Relaxed structures: P63/mmc MoS2(0001) on P21/m V2O5(001)

8 cells of MoS2(0001) on 3 of V2O5(001), with [11-20] along [100]; the film is strained by −1.6% and −3.2% in the plane and +1.7% along its normal. The learned potential PET-MAD placed the film on the substrate, for up to three pairs of terminations. DFT then relaxed up to 6 Å on each side of the interface, with the rest of the substrate held and the rest of the film rigid, and the same atoms of each slab alone.

The strained slab of P63/mmc MoS2(0001) alone (32 Mo and 64 S atoms), relaxed in r2SCAN+rVV10:
96
Lattice="0 6.2482 0 -10.6471 0 0 0 0 35.84" pbc="T T F"
S -7.109 0.619 6.99
S -1.785 0.619 6.99
S -9.771 2.181 6.99
S -4.447 2.181 6.99
S -7.109 3.743 6.99
S -1.785 3.744 6.99
S -9.771 5.306 6.99
S -4.447 5.306 6.99
Mo -5.33 0.618 8.568
Mo -0.007 0.618 8.568
Mo -7.992 2.18 8.568
Mo -2.668 2.18 8.568
Mo -5.33 3.742 8.568
Mo -0.007 3.742 8.568
Mo -7.992 5.304 8.568
Mo -2.668 5.304 8.568
S -7.111 0.621 10.145
S -1.788 0.621 10.145
S -9.773 2.183 10.145
S -4.449 2.183 10.145
S -7.111 3.745 10.145
S -1.788 3.745 10.145
S -9.773 5.307 10.145
S -4.449 5.307 10.145
S -10.636 0.617 13.187
S -5.312 0.617 13.187
S -7.974 2.179 13.187
S -2.65 2.179 13.187
S -10.636 3.741 13.187
S -5.312 3.741 13.187
S -7.974 5.303 13.187
S -2.65 5.303 13.187
Mo -7.093 0.616 14.765
Mo -1.769 0.616 14.765
Mo -9.755 2.179 14.765
Mo -4.431 2.179 14.765
Mo -7.093 3.74 14.765
Mo -1.769 3.74 14.765
Mo -9.755 5.303 14.765
Mo -4.431 5.303 14.765
S -10.636 0.617 16.343
S -5.313 0.617 16.343
S -7.974 2.179 16.343
S -2.651 2.179 16.343
S -10.636 3.741 16.343
S -5.313 3.741 16.343
S -7.974 5.304 16.343
S -2.651 5.304 16.343
S -7.089 0.615 19.493
S -1.766 0.615 19.493
S -9.751 2.177 19.493
S -4.428 2.177 19.493
S -7.089 3.739 19.493
S -1.766 3.739 19.493
S -9.751 5.301 19.493
S -4.428 5.301 19.493
Mo -10.632 0.614 21.071
Mo -5.309 0.614 21.071
Mo -7.97 2.176 21.071
Mo -2.647 2.176 21.071
Mo -10.632 3.738 21.071
Mo -5.309 3.738 21.071
Mo -7.97 5.3 21.071
Mo -2.647 5.3 21.071
S -7.088 0.614 22.649
S -1.764 0.614 22.649
S -9.75 2.176 22.649
S -4.426 2.176 22.649
S -7.088 3.738 22.649
S -1.764 3.738 22.649
S -9.75 5.3 22.649
S -4.426 5.3 22.649
S -10.621 0.613 25.694
S -5.297 0.613 25.694
S -7.959 2.175 25.694
S -2.635 2.175 25.694
S -10.621 3.737 25.694
S -5.297 3.737 25.694
S -7.959 5.299 25.694
S -2.635 5.299 25.694
Mo -7.078 0.611 27.272
Mo -1.755 0.611 27.272
Mo -9.74 2.174 27.272
Mo -4.417 2.174 27.272
Mo -7.078 3.736 27.272
Mo -1.755 3.736 27.272
Mo -9.74 5.298 27.272
Mo -4.417 5.298 27.272
S -10.621 0.613 28.85
S -5.298 0.613 28.85
S -7.96 2.175 28.85
S -2.636 2.175 28.85
S -10.621 3.737 28.85
S -5.298 3.737 28.85
S -7.96 5.299 28.85
S -2.636 5.299 28.85
